Relaxed structures from a DFT study of these cases:
- Al on In's site with added H near the interface of amorphous Al2O3 on amorphous In3GaZn2O8
- Al on In's site near the interface of amorphous Al2O3 on amorphous In3GaZn2O8

They can include metastable forms and reference structures, such as a clean host or a free molecule. Learned potentials proposed many of the starting structures, and made any amorphous part.

A periodic cell (Al53Ga10HIn29O158Zn20, charge +3), relaxed in r2SCAN:
271
Lattice="11 0 0 0 11 0 0 0 26.1985" pbc="T T T"
O 0.302 10.054 0.224
O 7.512 9.467 0.276
In 8.2 3.527 0.389
O 5.406 7.121 0.388
In 2.528 3.729 0.63
Zn 3.574 0.326 0.742
Zn 6.89 0.247 0.758
O 9.162 5.205 0.971
Ga 5.681 5.281 0.984
O 5.994 3.241 1.112
In 3.409 7.442 1.125
In 9.385 9.111 1.077
O 1.28 7.729 1.167
O 3.819 5.207 1.416
In 0.053 6.016 1.416
Zn 0.042 2.402 1.623
O 9.175 2.236 1.662
O 3.263 9.663 1.727
O 3.294 2.026 1.893
Zn 1.327 9.716 1.964
O 1.022 3.965 2.276
O 5.841 0.129 2.405
O 9.468 7.484 2.396
O 0.87 0.783 2.558
O 8.878 10.516 2.577
In 5.34 2.142 2.744
O 6.489 5.713 2.675
Zn 8.428 5.749 2.692
O 3.961 7.265 3.17
Zn 4.117 5.176 3.404
Ga 10.34 0.092 3.524
Ga 2.342 1.539 3.46
Zn 8.889 2.756 3.48
O 0.593 6.508 3.627
In 4.285 9.472 3.55
O 0.269 9.444 3.663
O 7.176 2 3.881
O 9.442 4.533 3.982
Ga 10.228 7.741 4.097
In 7.281 10.725 4.083
O 4.7 3.507 4.193
O 6.156 8.957 4.197
O 3.52 0.351 4.284
In 0.656 4.434 4.323
Zn 2.331 7.117 4.299
In 6.394 6.917 4.528
O 10.066 1.547 4.572
O 2.673 5.284 4.839
O 1.789 2.565 4.899
O 8.54 7.154 4.974
O 2.962 8.71 5.24
Zn 1.198 9.498 5.416
O 8.865 10.217 5.544
In 6.336 2.887 5.575
O 6.849 5.004 5.617
O 6.362 0.53 5.914
O 10.853 8.111 5.905
Zn 4.324 0.495 6.021
In 8.955 5.037 6.014
In 3.185 3.84 6.154
O 0.095 4.852 6.321
O 5.248 6.988 6.307
In 9.184 1.105 6.427
Zn 1.224 1.554 6.528
O 4.569 2.349 6.626
O 8.136 2.99 6.745
In 8.879 8.435 6.748
O 1.265 10.635 6.936
Zn 0.388 6.585 7.06
In 3.897 8.27 7.112
Zn 5.914 5.47 7.273
O 10.656 1.958 7.519
O 9.336 6.482 7.621
O 4.394 10.313 7.638
O 2.171 2.817 7.751
O 1.776 7.772 7.912
O 7.232 8.859 7.945
In 6.488 10.837 7.896
O 4.227 4.678 8.019
Ga 0.961 9.486 8.312
O 8.387 0.61 8.355
In 4.046 2.499 8.695
In 7.804 2.792 8.837
O 6.878 4.858 8.924
O 5.985 1.664 9.003
O 10.225 9.229 8.973
In 0.428 3.043 9.052
Zn 8.73 5.639 9.224
O 4.439 8.014 9.195
O 9.498 3.885 9.721
In 6.624 8.09 9.736
Zn 2.228 7.496 9.827
In 4.805 5.248 9.939
O 1.907 9.643 9.93
In 4.058 10.063 9.878
O 3.37 1.024 10.011
In 9.361 0.066 10.095
O 10.919 1.383 10.397
O 1.823 3.78 10.418
O 8.543 7.211 10.469
O 6.182 10.003 10.531
Zn 1.594 0.515 10.645
Ga 10.175 8.14 10.569
O 4.653 3.31 10.74
O 0.5 6.909 10.694
O 8.004 1.678 10.865
Zn 6 1.784 11.015
O 3.175 6.266 10.989
O 5.992 6.561 11.066
Ga 3.032 2.882 11.597
O 9.885 9.66 11.653
In 9.311 2.938 11.758
In 1.361 5.308 11.852
Zn 7.753 6.174 11.974
O 4 9.432 12.077
O 2.24 1.369 12.336
In 4.434 7.32 12.284
Zn 5.799 10.283 12.478
O 10.978 3.646 12.583
O 8.089 4.481 12.69
O 5.479 1.164 12.765
O 2.878 4.177 12.916
O 10.191 1.024 13.322
O 7.665 7.585 13.401
Ga 10.502 10.078 13.4
Ga 0.964 1.618 13.584
O 6.158 7.362 13.565
In 2.61 9.474 13.636
O 0.642 8.576 13.674
O 0.614 5.78 13.831
O 3.373 7.484 14
Al 10.936 4.235 14.241
Ga 5.94 1.99 14.303
O 5.705 3.829 14.284
O 6.615 9.968 14.296
H 7.549 10.258 14.287
Al 7.534 4.174 14.354
Zn 3.878 4.469 14.435
O 7.778 2.36 14.472
O 1.287 10.942 14.473
Al 0.656 7.201 14.807
O 9.341 10.046 14.846
O 0.891 2.896 14.865
Al 6.837 8.282 14.925
O 9.452 4.444 15.199
In 9.238 1.17 15.351
O 7.254 5.63 15.472
O 10.066 7.311 15.67
O 3.042 9.371 15.705
O 4.004 5.775 15.942
Al 3.544 7.607 15.875
O 5.276 1.55 16.019
Al 8.93 5.988 16.021
O 5.549 7.7 16.043
O 1.813 6.857 16.086
Al 9.654 8.982 16.228
O 2.976 3.55 16.323
Al 1.774 10.489 16.251
O 7.91 8.445 16.444
Al 5.704 5.832 16.465
Al 1.254 2.648 16.639
Al 2.305 5.232 16.73
O 7.878 0.394 16.836
O 2.042 1.1 16.835
O 10.418 2.068 16.832
O 0.217 9.677 16.887
Al 4.479 2.886 17.015
O 0.62 4.377 17.017
Al 6.109 0.391 17.084
Al 9.834 3.723 17.331
O 5.685 4.173 17.292
O 5.44 9.838 17.471
O 8.116 3.016 17.618
O 8.931 5.303 17.63
Al 6.467 8.27 17.557
O 3.76 7.723 17.88
O 6.588 6.401 17.994
Al 7.273 4.506 18.093
O 2.509 10.214 18.176
Al 8.051 1.429 18.299
Al 3.998 9.369 18.388
O 4.059 2.007 18.459
O 2.503 5.342 18.483
Al 2.456 1.076 18.729
O 6.377 1.06 18.746
O 1.398 2.6 18.714
Al 0.776 9.596 18.657
Al 1.084 4.398 19.142
Al 2.716 6.965 19.099
O 10.181 3.532 19.158
O 1.304 8.003 19.223
O 6.79 8.511 19.273
O 10.098 9.104 19.259
O 9.267 0.936 19.432
O 0.739 0.241 19.484
Al 10.844 1.884 19.485
O 0.024 5.779 19.499
Al 7.177 6.785 19.731
Al 5.001 1.558 19.946
O 7.494 4.698 19.854
Al 10.614 7.456 19.948
Al 9.409 5.053 19.955
O 8.879 6.818 20.072
O 4.45 9.396 20.114
Al 9.375 10.348 20.253
O 3.286 0.829 20.422
Al 6.224 9.72 20.489
O 3.445 6.739 20.698
O 1.795 4.274 20.906
O 5.939 6.324 20.909
O 5.843 2.832 20.961
O 7.884 10.094 21.04
O 5.692 0.368 21.177
O 0.376 1.922 21.219
Al 6.137 4.579 21.302
Al 0.849 0.208 21.423
O 1.888 9.784 21.47
Al 3.61 10.323 21.451
O 9.805 4.636 21.633
Al 2.862 5.434 21.708
O 0.05 7.445 21.67
O 10.294 10.452 21.727
Al 4.852 7.438 21.8
O 6.113 8.735 22.046
Al 1.281 3.079 22.101
Al 6.508 1.646 22.247
O 4.304 4.547 22.268
Al 1.596 8.161 22.403
Al 0.031 5.767 22.544
O 3.498 8.441 22.608
O 8.139 2.306 22.677
Al 7.538 9.566 22.692
O 7.138 4.838 22.816
O 1.813 6.313 22.822
O 2.67 2.381 22.99
Al 8.786 4.118 22.989
O 3.959 10.948 23.183
O 0.585 4.055 23.343
O 0.941 0.406 23.375
Al 10.407 10.028 23.426
O 6.983 0.085 23.513
Al 4.079 3.303 23.486
O 8.947 8.908 23.506
O 5.517 2.278 23.648
O 5.032 6.719 23.578
Al 2.582 0.808 23.815
O 9.713 5.865 23.774
O 0.687 8.827 23.879
Al 6.449 5.818 24.134
Al 4.049 8.059 24.239
Al 8.537 1.55 24.257
Al 5.358 10.904 24.298
Al 9.17 7.37 24.434
O 9.796 0.339 24.585
O 9.313 3.341 24.611
O 7.446 7.146 24.801
O 5.308 9.196 24.831
Al 0.041 3.829 24.98
O 3.949 3.37 25.266
Al 0.495 0.585 25.377
O 2.738 8.004 25.358
O 2.316 0.516 25.493
O 6.406 4.643 25.459
O 7.404 1.808 25.617
Al 5.64 2.611 25.554
Al 0.943 8.396 25.633
O 5.139 0.794 25.827
O 10.198 7.745 25.807
Al 6.473 8.259 25.803
O 0.488 2.317 25.862
O 0.967 4.953 25.976

A periodic cell (Al53Ga10HIn29O158Zn20, charge +2, net moment 1 μB), relaxed in r2SCAN:
271
Lattice="11 0 0 0 11 0 0 0 26.1985" pbc="T T T"
O 0.311 10.058 0.22
O 7.517 9.462 0.27
In 8.208 3.525 0.373
O 5.415 7.117 0.384
In 2.528 3.721 0.621
Zn 3.581 0.323 0.735
Zn 6.896 0.239 0.766
O 9.161 5.204 0.972
Ga 5.683 5.273 0.979
O 5.995 3.233 1.106
In 3.414 7.441 1.118
In 9.387 9.112 1.081
O 1.283 7.726 1.163
O 3.819 5.201 1.406
In 0.051 6.017 1.41
Zn 0.038 2.395 1.623
O 9.168 2.243 1.67
O 3.257 9.666 1.728
O 3.286 2.021 1.89
Zn 1.321 9.722 1.965
O 1.014 3.963 2.271
O 5.842 0.125 2.407
O 9.446 7.484 2.399
O 0.861 0.782 2.576
O 8.86 10.519 2.58
In 5.336 2.137 2.743
O 6.482 5.709 2.674
Zn 8.421 5.739 2.693
O 3.947 7.26 3.161
Zn 4.109 5.174 3.401
Ga 10.321 0.089 3.536
Ga 2.341 1.541 3.467
Zn 8.87 2.746 3.491
O 0.569 6.504 3.618
In 4.268 9.47 3.557
O 0.245 9.437 3.65
O 7.159 1.987 3.905
O 9.418 4.527 3.993
Ga 10.2 7.734 4.104
In 7.264 10.72 4.114
O 4.697 3.508 4.182
O 6.137 8.954 4.212
O 3.539 0.367 4.285
In 0.634 4.43 4.317
Zn 2.31 7.112 4.285
In 6.386 6.909 4.535
O 10.039 1.538 4.589
O 2.654 5.279 4.827
O 1.772 2.569 4.897
O 8.523 7.149 4.99
O 2.929 8.712 5.219
Zn 1.169 9.497 5.404
O 8.859 10.205 5.55
In 6.311 2.892 5.589
O 6.832 5.008 5.642
O 10.833 8.103 5.905
Zn 4.335 0.5 6.035
O 6.373 0.528 5.978
In 8.939 5.035 6.035
In 3.149 3.862 6.174
O 0.081 4.857 6.313
O 5.159 6.934 6.254
In 9.139 1.095 6.448
Zn 1.177 1.574 6.529
O 4.537 2.368 6.626
O 8.109 3 6.757
In 8.868 8.435 6.786
O 1.188 10.649 6.908
Zn 0.366 6.58 7.074
In 3.862 8.239 7.095
Zn 5.863 5.478 7.289
O 10.607 2.004 7.507
O 9.323 6.471 7.65
O 4.354 10.278 7.607
O 2.134 2.834 7.751
O 1.752 7.77 7.902
O 7.182 8.8 7.941
In 6.451 10.802 7.987
O 4.191 4.692 8.068
Ga 0.9 9.481 8.273
O 8.355 0.61 8.377
In 4.018 2.533 8.706
In 7.768 2.82 8.84
O 10.16 9.213 8.919
O 5.961 1.704 9.002
O 6.822 4.914 8.953
In 0.397 3.062 9.058
O 4.418 7.949 9.172
Zn 8.662 5.686 9.275
O 9.459 3.927 9.705
Zn 2.193 7.51 9.839
In 6.569 8.061 9.765
In 3.968 10.04 9.815
O 3.337 1.016 9.948
O 1.828 9.647 9.882
In 4.784 5.281 10.009
In 9.34 0.125 10.118
O 6.1 10.05 10.344
O 10.926 1.392 10.362
O 1.784 3.833 10.416
O 8.478 7.231 10.53
Ga 10.114 8.146 10.523
Zn 1.586 0.521 10.636
O 0.452 6.93 10.677
O 4.616 3.311 10.763
O 7.99 1.754 10.871
Zn 5.962 1.771 11.01
O 3.152 6.315 11.028
O 5.971 6.569 11.217
Ga 2.975 2.935 11.6
O 9.792 9.657 11.606
In 9.212 3.116 11.749
In 1.34 5.36 11.872
O 3.806 9.459 11.957
O 2.235 1.395 12.307
Zn 7.73 6.45 12.264
In 4.414 7.396 12.358
Zn 5.712 10.199 12.37
O 10.915 3.701 12.583
O 8.045 4.611 12.729
O 5.591 1.039 12.754
O 2.851 4.204 12.928
O 6.036 8.52 13.22
O 10.268 0.926 13.346
Ga 10.349 9.997 13.367
Ga 1.01 1.563 13.623
O 8.033 7.679 13.734
O 0.612 8.643 13.697
In 2.596 9.526 13.651
O 0.619 5.81 13.842
O 3.259 7.497 14.001
O 5.703 3.724 14.237
Ga 6.009 1.886 14.303
Al 10.94 4.259 14.252
O 7.847 2.344 14.446
Al 7.513 4.141 14.357
Zn 3.874 4.349 14.463
O 1.471 0.019 14.57
O 0.898 2.901 14.85
Al 0.694 7.233 14.82
Al 6.833 8.457 14.844
O 9.339 10.056 14.909
H 7.581 10.464 14.968
O 6.626 10.295 15.091
O 9.49 4.468 15.26
In 9.348 1.192 15.37
O 7.234 5.56 15.459
O 10.13 7.319 15.705
O 3.116 9.373 15.726
O 4.015 5.769 15.903
Al 3.565 7.609 15.856
O 5.6 7.66 15.917
O 5.34 1.519 16.02
Al 8.888 6.075 16.012
O 1.84 6.872 16.111
O 3.026 3.536 16.299
Al 9.688 8.976 16.276
Al 1.867 10.507 16.297
Al 5.707 5.815 16.432
O 7.975 8.347 16.496
Al 1.29 2.663 16.637
Al 2.348 5.239 16.724
Al 6.273 0.199 16.834
O 8.07 0.393 16.897
O 2.088 1.128 16.889
O 10.48 2.108 16.853
O 0.277 9.69 16.893
Al 4.536 2.835 17.006
O 0.676 4.392 17.018
Al 9.847 3.772 17.282
O 5.7 4.159 17.265
Al 6.495 8.214 17.53
O 5.497 9.768 17.485
O 8.138 3.025 17.613
O 8.926 5.34 17.62
O 3.81 7.707 17.866
O 6.564 6.381 17.976
Al 7.284 4.511 18.063
O 2.557 10.219 18.188
Al 8.034 1.441 18.316
Al 4.046 9.359 18.375
O 4.07 2.071 18.489
O 2.542 5.343 18.481
O 6.373 0.975 18.657
Al 2.495 1.11 18.745
O 1.421 2.62 18.743
Al 0.814 9.606 18.653
O 10.2 3.563 19.131
Al 1.103 4.412 19.119
Al 2.748 6.969 19.085
O 1.342 8.015 19.231
O 10.129 9.115 19.25
O 6.809 8.473 19.265
O 0.754 0.25 19.482
O 9.269 0.978 19.462
Al 10.853 1.909 19.464
O 0.05 5.798 19.487
Al 7.195 6.765 19.721
O 7.505 4.713 19.834
Al 5.066 1.531 19.885
Al 9.432 5.065 19.93
Al 10.635 7.468 19.939
O 8.9 6.822 20.072
O 4.473 9.375 20.116
Al 9.399 10.369 20.232
O 3.329 0.821 20.414
Al 6.256 9.707 20.451
O 3.466 6.742 20.693
O 5.887 2.821 20.929
O 1.8 4.292 20.907
O 5.958 6.319 20.912
O 7.913 10.076 21.018
O 5.734 0.361 21.155
O 0.385 1.929 21.214
Al 6.157 4.572 21.28
Al 0.858 0.216 21.405
Al 3.635 10.327 21.433
O 1.908 9.8 21.479
O 9.819 4.64 21.618
Al 2.883 5.437 21.701
O 0.07 7.45 21.665
O 10.309 10.453 21.719
Al 4.87 7.449 21.78
O 6.131 8.739 22.038
Al 1.295 3.084 22.087
Al 6.525 1.645 22.22
O 4.321 4.534 22.255
Al 1.615 8.163 22.396
Al 0.049 5.767 22.529
O 3.511 8.438 22.605
O 8.156 2.298 22.667
Al 7.56 9.564 22.669
O 7.154 4.825 22.806
O 1.832 6.313 22.82
O 2.679 2.373 22.979
Al 8.803 4.104 22.971
O 3.98 10.947 23.172
O 0.596 4.05 23.337
O 0.944 0.406 23.382
Al 10.422 10.027 23.415
O 7.011 0.081 23.509
Al 4.092 3.29 23.471
O 8.962 8.905 23.497
O 5.533 2.268 23.634
O 5.046 6.714 23.571
Al 2.594 0.797 23.801
O 9.737 5.868 23.768
O 0.699 8.825 23.877
Al 6.463 5.809 24.119
Al 8.53 1.526 24.243
Al 4.061 8.051 24.23
Al 5.379 10.898 24.286
Al 9.184 7.37 24.425
O 9.802 0.332 24.581
O 9.319 3.338 24.604
O 7.46 7.137 24.794
O 5.319 9.19 24.824
Al 0.046 3.827 24.97
O 3.957 3.359 25.254
Al 0.505 0.585 25.36
O 2.75 8.004 25.355
O 2.328 0.516 25.483
Al 5.647 2.602 25.546
O 6.414 4.638 25.453
O 7.411 1.802 25.613
Al 0.95 8.398 25.63
O 5.15 0.785 25.819
O 10.203 7.747 25.808
Al 6.484 8.251 25.792
O 0.493 2.315 25.862
O 0.968 4.95 25.972

A periodic cell (Al53Ga10HIn29O158Zn20, charge +3), relaxed in r2SCAN:
271
Lattice="11 0 0 0 11 0 0 0 26.1985" pbc="T T T"
O 0.311 10.055 0.224
O 7.517 9.462 0.275
In 8.207 3.523 0.381
O 5.412 7.112 0.387
In 2.528 3.714 0.625
Zn 3.585 0.317 0.737
Zn 6.897 0.241 0.765
O 9.166 5.2 0.968
Ga 5.681 5.269 0.981
O 5.995 3.23 1.113
In 3.415 7.435 1.121
In 9.39 9.116 1.078
O 1.287 7.725 1.171
O 3.818 5.195 1.411
In 0.053 6.016 1.408
Zn 0.038 2.391 1.627
O 9.17 2.235 1.669
O 3.26 9.66 1.728
O 3.29 2.014 1.895
Zn 1.325 9.72 1.966
O 1.02 3.953 2.277
O 5.841 0.123 2.409
O 9.452 7.484 2.391
O 0.86 0.775 2.577
O 8.864 10.519 2.58
In 5.335 2.135 2.747
O 6.488 5.7 2.672
Zn 8.425 5.742 2.685
O 3.962 7.252 3.166
Zn 4.097 5.161 3.399
Ga 10.321 0.087 3.542
Ga 2.34 1.531 3.465
Zn 8.872 2.745 3.485
O 0.571 6.497 3.62
In 4.276 9.467 3.551
O 0.249 9.434 3.653
O 7.161 1.987 3.904
O 9.424 4.524 3.985
Ga 10.21 7.734 4.09
In 7.266 10.719 4.1
O 4.688 3.5 4.198
O 6.14 8.954 4.219
O 3.534 0.354 4.288
In 0.634 4.422 4.319
Zn 2.314 7.105 4.273
In 6.373 6.903 4.513
O 10.048 1.546 4.592
O 2.648 5.274 4.831
O 1.774 2.555 4.901
O 8.52 7.141 4.97
O 2.932 8.699 5.216
Zn 1.175 9.491 5.4
O 8.87 10.212 5.531
In 6.318 2.879 5.593
O 6.831 4.995 5.63
O 10.832 8.101 5.9
Zn 4.337 0.48 6.029
O 6.381 0.527 5.973
In 8.934 5.041 6.014
In 3.167 3.832 6.143
O 0.07 4.835 6.325
O 5.182 6.938 6.257
In 9.137 1.099 6.438
Zn 1.187 1.554 6.524
O 4.544 2.341 6.632
In 8.855 8.432 6.735
O 8.123 3.004 6.766
O 1.248 10.63 6.915
Zn 0.363 6.573 7.052
In 3.861 8.227 7.079
Zn 5.876 5.469 7.273
O 10.628 1.905 7.555
O 9.321 6.485 7.632
O 4.367 10.26 7.614
O 2.136 2.831 7.745
O 1.744 7.767 7.904
O 7.197 8.815 7.916
O 4.199 4.675 8.037
In 6.453 10.81 7.977
Ga 0.913 9.485 8.281
O 8.347 0.616 8.372
In 4.014 2.517 8.7
In 7.771 2.819 8.841
O 10.176 9.241 8.948
O 5.962 1.709 9.017
In 0.405 3.068 9.032
O 6.822 4.937 8.961
Zn 8.69 5.673 9.239
O 4.429 7.916 9.162
O 9.473 3.921 9.699
In 6.567 8.031 9.702
Zn 2.142 7.494 9.825
In 3.973 10.016 9.802
O 3.347 0.992 9.947
O 1.84 9.639 9.909
In 4.75 5.294 9.957
In 9.363 0.118 10.085
O 6.114 10.012 10.326
O 10.914 1.423 10.415
O 1.778 3.834 10.416
O 8.466 7.226 10.511
Ga 10.102 8.158 10.533
Zn 1.591 0.55 10.63
O 0.417 6.921 10.686
O 4.606 3.333 10.757
O 7.994 1.744 10.872
Zn 5.971 1.839 11.021
O 3.114 6.31 10.998
O 5.934 6.568 11.207
Ga 2.977 2.966 11.611
O 9.79 9.664 11.624
In 9.291 3.038 11.731
In 1.31 5.354 11.867
O 3.91 9.439 12.008
Zn 7.693 6.302 12.107
O 2.259 1.411 12.315
In 4.372 7.345 12.327
Zn 5.76 10.254 12.278
O 10.949 3.693 12.593
O 8.099 4.58 12.718
O 5.609 1.066 12.756
O 2.861 4.246 12.931
O 6.17 8.495 13.201
O 10.276 0.957 13.359
Ga 10.389 10.031 13.367
O 7.537 7.875 13.46
Ga 1.031 1.578 13.627
O 0.628 8.643 13.696
In 2.62 9.528 13.66
O 0.594 5.821 13.846
O 3.326 7.513 14.011
O 5.721 3.761 14.232
Ga 5.996 1.917 14.314
Al 10.956 4.252 14.262
Al 7.545 4.146 14.352
O 7.837 2.342 14.459
Zn 3.88 4.371 14.474
O 1.457 0.009 14.558
Al 0.665 7.242 14.825
O 0.92 2.904 14.86
O 9.306 10.037 14.865
H 7.482 10.572 14.883
Al 6.809 8.557 14.996
O 6.548 10.356 15.062
O 9.476 4.441 15.228
In 9.339 1.193 15.375
O 7.262 5.629 15.402
O 10.066 7.335 15.67
O 3.107 9.375 15.73
O 4.022 5.783 15.921
Al 3.56 7.613 15.881
O 5.581 7.685 15.936
O 5.323 1.549 16.028
Al 8.924 6.01 16.01
O 1.828 6.875 16.097
O 3.026 3.553 16.306
Al 9.666 9.006 16.27
Al 1.861 10.511 16.301
Al 5.73 5.824 16.419
O 7.928 8.437 16.495
Al 1.295 2.666 16.648
Al 2.336 5.244 16.73
Al 6.244 0.24 16.873
O 8.052 0.389 16.888
O 2.099 1.131 16.884
O 10.483 2.096 16.853
O 0.257 9.697 16.886
Al 4.531 2.86 17.022
O 0.66 4.394 17.005
O 5.727 4.169 17.24
Al 9.857 3.743 17.325
O 5.487 9.781 17.496
O 8.145 3.013 17.628
O 8.93 5.317 17.615
Al 6.471 8.219 17.58
O 3.808 7.715 17.876
O 6.581 6.39 17.966
Al 7.289 4.499 18.081
O 2.543 10.217 18.182
Al 8.038 1.428 18.324
Al 4.034 9.369 18.394
O 4.067 2.091 18.502
O 2.534 5.348 18.483
O 6.365 0.994 18.651
O 1.416 2.622 18.738
Al 0.804 9.608 18.658
Al 2.494 1.113 18.753
Al 2.746 6.97 19.098
O 10.199 3.552 19.152
Al 1.113 4.41 19.15
O 1.335 8.012 19.222
O 6.803 8.466 19.293
O 10.123 9.112 19.251
O 0.757 0.252 19.486
O 9.27 0.964 19.467
Al 10.854 1.898 19.483
O 0.048 5.791 19.491
Al 7.198 6.753 19.739
O 7.507 4.719 19.841
Al 5.06 1.536 19.9
Al 10.637 7.464 19.945
Al 9.435 5.06 19.956
O 8.904 6.819 20.073
O 4.469 9.372 20.127
Al 9.395 10.358 20.247
O 3.334 0.809 20.411
Al 6.25 9.704 20.48
O 3.462 6.739 20.702
O 5.888 2.823 20.936
O 1.807 4.287 20.917
O 5.951 6.314 20.916
O 7.912 10.063 21.032
O 5.746 0.364 21.152
O 0.39 1.926 21.222
Al 6.14 4.569 21.305
Al 0.857 0.212 21.424
Al 3.624 10.312 21.446
O 1.9 9.789 21.474
O 9.823 4.636 21.634
Al 2.883 5.437 21.717
O 0.073 7.443 21.669
O 10.308 10.449 21.728
Al 4.868 7.445 21.794
Al 1.296 3.081 22.102
O 6.127 8.735 22.055
Al 6.531 1.643 22.23
O 4.324 4.532 22.262
Al 1.612 8.161 22.406
Al 0.051 5.766 22.548
O 3.51 8.442 22.609
O 8.159 2.3 22.674
Al 7.559 9.558 22.687
O 7.152 4.829 22.815
O 1.832 6.313 22.832
O 2.683 2.372 22.983
Al 8.8 4.107 22.986
O 3.982 10.947 23.173
O 0.601 4.052 23.348
O 0.952 0.405 23.379
Al 10.419 10.022 23.426
O 7.009 0.079 23.512
Al 4.095 3.288 23.48
O 8.963 8.901 23.509
O 5.535 2.268 23.638
O 5.041 6.712 23.576
Al 2.599 0.798 23.809
O 9.732 5.863 23.778
O 0.7 8.825 23.882
Al 6.459 5.81 24.131
Al 4.06 8.053 24.238
Al 8.54 1.532 24.252
Al 5.379 10.897 24.291
Al 9.182 7.364 24.438
O 9.808 0.333 24.585
O 9.323 3.335 24.612
O 7.456 7.137 24.802
O 5.318 9.19 24.83
Al 0.048 3.825 24.981
O 3.958 3.356 25.261
Al 0.509 0.583 25.369
O 2.748 8.001 25.359
O 2.33 0.51 25.488
O 6.412 4.635 25.459
O 7.413 1.801 25.616
Al 5.649 2.6 25.551
Al 0.953 8.395 25.636
O 5.151 0.785 25.822
O 10.208 7.742 25.813
Al 6.482 8.251 25.802
O 0.5 2.313 25.867
O 0.973 4.949 25.978
